Relaxed structures from a DFT study of SF6 adsorbed on bare α-Al2O3(0001)

They can include metastable forms and reference structures, such as a clean host or a free molecule. Learned potentials proposed many of the starting structures, and made any amorphous part.

A slab (Al56F6O84S), relaxed in r2SCAN+rVV10 with the first 35 atoms held:
147
Lattice="12.5758 0 0 -6.2879 10.891 0 0 0 28" pbc="T T F"
Al 0.001 0 5
Al 8.085 1.556 5
Al 3.594 3.112 5
Al -0.897 4.668 5
Al 7.187 6.224 5
Al 2.696 7.78 5
Al -1.796 9.335 5
O 11.002 0.59 5.137
O 1.299 1.069 5.137
O 3.871 1.453 5.137
O 6.511 2.146 5.137
O 9.383 2.625 5.137
O -0.621 3.009 5.137
O 2.019 3.702 5.137
O 4.892 4.181 5.137
O 7.464 4.565 5.137
O -2.472 5.258 5.137
O 0.401 5.737 5.137
O 2.972 6.121 5.137
O 5.612 6.814 5.137
O -4.091 7.293 5.137
O -1.519 7.677 5.137
O 1.121 8.369 5.137
O 3.994 8.848 5.137
O 6.565 9.233 5.137
O -3.37 9.925 5.137
O -0.498 10.404 5.137
O 2.074 10.789 5.137
Al 5.391 1.038 6.002
Al 0.899 2.594 6.002
Al 8.984 4.149 6.002
Al 4.492 5.705 6.002
Al 0.001 7.261 6.002
Al -4.49 8.817 6.002
Al 3.594 10.373 6.002
Al 2.695 0.52 6.284
Al 10.781 2.075 6.284
Al 6.288 3.631 6.284
Al 1.797 5.186 6.284
Al -2.694 6.742 6.284
Al 5.391 8.298 6.284
Al 0.899 9.854 6.283
O 4.277 0.061 7.283
O 6.793 0.561 7.283
O 9.593 0.934 7.283
O -0.216 1.618 7.28
O 2.301 2.116 7.279
O 5.102 2.49 7.282
O 7.869 3.174 7.283
O 10.381 3.674 7.279
O 0.612 4.046 7.279
O 3.382 4.733 7.279
O 5.895 5.229 7.282
O 8.695 5.602 7.282
O -1.113 6.285 7.282
O 1.403 6.785 7.282
O 4.205 7.159 7.283
O 6.972 7.841 7.282
O -3.088 8.339 7.282
O -0.287 8.713 7.282
O 2.481 9.397 7.283
O 4.996 9.896 7.282
O -4.777 10.265 7.278
Al 0.006 0.002 8.173
Al 8.085 1.557 8.178
Al 3.591 3.115 8.175
Al -0.897 4.663 8.175
Al 7.187 6.224 8.178
Al 2.695 7.779 8.178
Al -1.795 9.335 8.178
Al 5.388 1.039 8.582
Al 0.9 2.594 8.599
Al 8.983 4.15 8.58
Al 4.492 5.705 8.582
Al 0.001 7.258 8.582
Al -4.49 8.817 8.58
Al 3.596 10.374 8.578
O 8.379 0.103 9.484
O 11.172 0.475 9.479
O 1.115 0.962 9.461
O 3.882 1.659 9.479
O 6.683 2.031 9.48
O 9.199 2.535 9.483
O -0.62 3.223 9.462
O 2.204 3.595 9.464
O 4.709 4.091 9.48
O 7.477 4.771 9.481
O -2.304 5.143 9.483
O 0.216 5.643 9.479
O 2.986 6.327 9.481
O 5.785 6.7 9.48
O 8.3 7.202 9.481
O -1.506 7.883 9.48
O 1.293 8.254 9.479
O 3.81 8.76 9.483
O 6.58 9.436 9.481
O -3.2 9.81 9.483
O -0.683 10.313 9.48
Al 2.687 0.529 10.476
Al 10.794 2.08 10.473
Al 6.284 3.631 10.477
Al 1.794 5.173 10.476
Al -2.691 6.74 10.477
Al 5.393 8.301 10.478
Al 0.898 9.853 10.477
Al 0.007 0.013 10.752
Al 8.088 1.558 10.761
Al 3.581 3.11 10.755
Al -0.888 4.658 10.756
Al 7.186 6.224 10.76
Al 2.694 7.774 10.759
Al -1.798 9.338 10.759
O 6.966 0.449 11.623
O 9.611 1.144 11.626
O -0.385 1.538 11.604
O 2.458 2.009 11.614
O 5.107 2.698 11.621
O 7.684 3.081 11.624
O -2.012 3.558 11.63
O 0.627 4.235 11.614
O 3.192 4.634 11.628
O 6.067 5.116 11.624
O 8.707 5.811 11.624
O -1.295 6.185 11.622
O 1.575 6.665 11.624
O 4.216 7.366 11.624
O 6.787 7.748 11.625
O -2.913 8.226 11.623
O -0.277 8.92 11.623
O 2.293 9.3 11.622
O 5.176 9.79 11.624
O -4.769 10.481 11.63
O -2.2 10.863 11.624
Al 5.389 1.039 11.741
Al 8.985 4.151 11.725
Al 4.491 5.704 11.742
Al 0 7.259 11.742
Al -4.489 8.819 11.727
Al 3.594 10.371 11.71
Al 0.9 2.594 11.947
F 0.862 2.566 13.976
F 0.101 0.463 14.321
F 11.243 2.145 14.328
S -0.052 1.783 15.132
F 1.288 1.474 15.88
F -0.141 3.151 15.888
F 11.692 1.068 16.239

A slab (Al56F6O84S), relaxed in r2SCAN+rVV10 with the first 35 atoms held:
147
Lattice="12.5758 0 0 -6.2879 10.891 0 0 0 28" pbc="T T F"
Al 0.001 0 5
Al 8.085 1.556 5
Al 3.594 3.112 5
Al -0.897 4.668 5
Al 7.187 6.224 5
Al 2.696 7.78 5
Al -1.796 9.335 5
O 11.002 0.59 5.137
O 1.299 1.069 5.137
O 3.871 1.453 5.137
O 6.511 2.146 5.137
O 9.383 2.625 5.137
O -0.621 3.009 5.137
O 2.019 3.702 5.137
O 4.892 4.181 5.137
O 7.464 4.565 5.137
O -2.472 5.258 5.137
O 0.401 5.737 5.137
O 2.972 6.121 5.137
O 5.612 6.814 5.137
O -4.091 7.293 5.137
O -1.519 7.677 5.137
O 1.121 8.369 5.137
O 3.994 8.848 5.137
O 6.565 9.233 5.137
O -3.37 9.925 5.137
O -0.498 10.404 5.137
O 2.074 10.789 5.137
Al 5.391 1.038 6.002
Al 0.899 2.594 6.002
Al 8.984 4.149 6.002
Al 4.492 5.705 6.002
Al 0.001 7.261 6.002
Al -4.49 8.817 6.002
Al 3.594 10.373 6.002
Al 2.696 0.519 6.284
Al 10.78 2.075 6.283
Al 6.289 3.631 6.284
Al 1.797 5.188 6.284
Al -2.693 6.743 6.284
Al 5.39 8.299 6.284
Al 0.898 9.853 6.284
O 4.276 0.061 7.283
O 6.792 0.561 7.282
O 9.594 0.936 7.283
O -0.214 1.617 7.282
O 2.302 2.116 7.282
O 5.103 2.49 7.282
O 7.87 3.174 7.283
O 10.386 3.673 7.282
O 0.612 4.042 7.278
O 3.379 4.729 7.283
O 5.894 5.228 7.283
O 8.694 5.602 7.283
O -1.114 6.285 7.28
O 1.403 6.783 7.28
O 4.204 7.158 7.282
O 6.971 7.842 7.283
O -3.093 8.341 7.279
O -0.287 8.714 7.279
O 2.483 9.4 7.279
O 4.996 9.897 7.282
O -4.779 10.27 7.282
Al 0.001 0.001 8.178
Al 8.085 1.556 8.178
Al 3.594 3.111 8.178
Al -0.893 4.67 8.173
Al 7.186 6.225 8.178
Al 2.692 7.782 8.175
Al -1.796 9.331 8.175
Al 5.39 1.035 8.582
Al 0.899 2.594 8.58
Al 8.985 4.15 8.578
Al 4.49 5.707 8.582
Al 0.001 7.261 8.599
Al -4.491 8.818 8.58
Al 3.594 10.373 8.582
O 8.375 0.104 9.481
O 11.175 0.477 9.48
O 1.114 0.978 9.481
O 3.884 1.659 9.48
O 6.682 2.031 9.479
O 9.199 2.537 9.483
O -0.606 3.213 9.482
O 2.189 3.587 9.483
O 4.707 4.089 9.481
O 7.48 4.771 9.484
O -2.302 5.143 9.479
O 0.216 5.63 9.462
O 2.984 6.327 9.48
O 5.785 6.699 9.48
O 8.301 7.203 9.483
O -1.519 7.891 9.462
O 1.305 8.262 9.464
O 3.811 8.758 9.48
O 6.579 9.439 9.482
O -3.202 9.811 9.483
O -0.682 10.311 9.479
Al 2.698 0.517 10.477
Al 10.782 2.078 10.478
Al 6.287 3.63 10.477
Al 1.788 5.197 10.476
Al -2.68 6.747 10.473
Al 5.386 8.298 10.477
Al 0.896 9.841 10.476
Al 0 0.001 10.76
Al 8.083 1.551 10.76
Al 3.592 3.115 10.759
Al -0.891 4.681 10.751
Al 7.19 6.226 10.761
Al 2.683 7.778 10.756
Al -1.786 9.326 10.756
O 6.964 0.442 11.624
O 9.606 1.142 11.624
O -0.4 1.525 11.625
O 2.476 2.003 11.624
O 5.112 2.696 11.623
O 7.683 3.077 11.622
O -2.01 3.567 11.624
O 0.621 4.258 11.63
O 3.19 4.639 11.624
O 6.068 5.116 11.623
O 8.713 5.812 11.626
O -1.283 6.206 11.603
O 1.559 6.677 11.615
O 4.209 7.366 11.622
O 6.785 7.748 11.624
O -2.911 8.226 11.63
O -0.271 8.903 11.614
O 2.293 9.302 11.628
O 5.169 9.783 11.624
O -4.768 10.479 11.624
O -2.193 10.852 11.622
Al 5.389 1.036 11.742
Al 0.9 2.596 11.728
Al 8.984 4.148 11.71
Al 4.491 5.707 11.741
Al -4.489 8.818 11.724
Al 3.592 10.372 11.742
Al 0.002 7.262 11.947
F -0.047 7.243 13.975
F -0.806 5.138 14.318
F -2.242 6.817 14.318
S -0.964 6.458 15.127
F 0.373 6.152 15.881
F -1.059 7.827 15.882
F -1.799 5.743 16.232
